Relaxed crystal structures

Ag2Ir3O9 (I23), relaxed in r2SCAN:
{"group": "I23", "cell": {"a": 9.214}, "sites": [["Ag", "8c", 0.18, 0.18, 0.18], ["Ir", "12e", 0.3376, 0.5, 0], ["O", "12d", 0.3651, 0, 0], ["O", "24f", 0.3352, 0.2901, 1.0071]]}

CsBa7Ir12O38 (R3), relaxed in r2SCAN:
{"group": "R3", "cell": {"a": 13.412, "c": 16.293}, "sites": [["Cs", "3a", 0, 0, 0.1529], ["Ba", "3a", 0, 0, 0.6552], ["Ba", "9b", 0.2049, 0.1037, 0.9467], ["Ba", "9b", 0.205, 0.1039, 0.4487], ["Ir", "9b", 0.0602, 0.2803, 0.2793], ["Ir", "9b", 0.0608, 0.2794, 0.7792], ["Ir", "9b", 0.9399, 0.7193, 0.2203], ["Ir", "9b", 0.9392, 0.7202, 0.7202], ["O", "9b", 0.2484, 0.1274, 0.1201], ["O", "9b", 0.2418, 0.1206, 0.6214], ["O", "9b", 0.756, 0.8769, 0.3791], ["O", "9b", 0.7554, 0.8772, 0.8788], ["O", "9b", 0.1411, 0.2269, 0.2128], ["O", "9b", 0.1354, 0.2178, 0.7115], ["O", "9b", 0.8687, 0.79, 0.2829], ["O", "9b", 0.8703, 0.7926, 0.7827], ["O", "9b", 0.6666, 0.974, 0.4877], ["O", "9b", 0.6669, 0.9759, 0.9876], ["O", "9b", 0.3296, 0.0142, 0.018], ["O", "9b", 0.3284, 0.0127, 0.5176], ["O", "3a", 0, 0, 0.9762], ["O", "3a", 0, 0, 0.4996]]}

CsBa7Ir12O38 (P1), relaxed in r2SCAN:
{"group": "P1", "cell": {"a": 9.481, "b": 9.482, "c": 9.482, "alpha": 90, "beta": 90.67, "gamma": 90.01}, "sites": [["Cs", "1a", 0.1421, 0.143, 0.1414], ["Ba", "1a", 0.1885, 0.8123, 0.8104], ["Ba", "1a", 0.7948, 0.2052, 0.797], ["Ba", "1a", 0.8122, 0.8112, 0.1902], ["Ba", "1a", 0.6644, 0.6615, 0.6617], ["Ba", "1a", 0.6596, 0.3353, 0.3376], ["Ba", "1a", 0.3354, 0.6608, 0.338], ["Ba", "1a", 0.3388, 0.3363, 0.6634], ["Ir", "1a", 0.3413, 0.4983, 0.0007], ["Ir", "1a", 0.6569, 0.5007, 0.0018], ["Ir", "1a", 0.0005, 0.3424, 0.4974], ["Ir", "1a", 0.0012, 0.658, 0.4997], ["Ir", "1a", 0.4966, -0.0036, 0.3414], ["Ir", "1a", 0.4998, -0.0029, 0.6572], ["Ir", "1a", 0.8416, -0.0026, 0.5018], ["Ir", "1a", 0.1583, 0.0008, 0.4994], ["Ir", "1a", 0.5012, 0.8401, -0.0015], ["Ir", "1a", 0.4991, 0.1569, 0.0016], ["Ir", "1a", -0.0026, 0.5037, 0.8418], ["Ir", "1a", 0.0022, 0.5011, 0.1586], ["O", "1a", 0.3655, -0.0045, -0.0064], ["O", "1a", 0.6377, -0.0012, 0.0009], ["O", "1a", -0.0067, 0.3686, -0.0028], ["O", "1a", 0, 0.6405, 0.0007], ["O", "1a", -0.0039, -0.008, 0.3659], ["O", "1a", 0.0015, -0.0019, 0.6381], ["O", "1a", 0.8656, 0.502, 0.4928], ["O", "1a", 0.1383, 0.5011, 0.5026], ["O", "1a", 0.4988, 0.8596, 0.5], ["O", "1a", 0.4964, 0.1319, 0.4991], ["O", "1a", 0.4972, 0.5037, 0.866], ["O", "1a", 0.5013, 0.5014, 0.1386], ["O", "1a", 0.3517, 0.2977, 0.9875], ["O", "1a", 0.9906, 0.3521, 0.2968], ["O", "1a", 0.296, 0.9842, 0.3506], ["O", "1a", 0.6549, 0.7041, 0.9899], ["O", "1a", 0.9864, 0.656, 0.7032], ["O", "1a", 0.7041, 0.9874, 0.654], ["O", "1a", 0.6524, 0.296, 0.0148], ["O", "1a", 0.0187, 0.6558, 0.2958], ["O", "1a", 0.296, 0.0128, 0.6543], ["O", "1a", 0.3482, 0.702, 0.0106], ["O", "1a", 0.0066, 0.3521, 0.7015], ["O", "1a", 0.7003, 0.0073, 0.35], ["O", "1a", 0.8431, 0.7926, 0.486], ["O", "1a", 0.4875, 0.8412, 0.7933], ["O", "1a", 0.7926, 0.4918, 0.8459], ["O", "1a", 0.1494, 0.2025, 0.4919], ["O", "1a", 0.4892, 0.1476, 0.2033], ["O", "1a", 0.2039, 0.4909, 0.1506], ["O", "1a", 0.1571, 0.7959, 0.5165], ["O", "1a", 0.5118, 0.1518, 0.797], ["O", "1a", 0.7974, 0.5158, 0.1564], ["O", "1a", 0.8461, 0.2025, 0.5082], ["O", "1a", 0.5117, 0.8408, 0.2038], ["O", "1a", 0.2025, 0.5133, 0.8442], ["O", "1a", 0.5842, 0.4145, 0.5843], ["O", "1a", 0.4943, 0.5038, 0.4946]]}
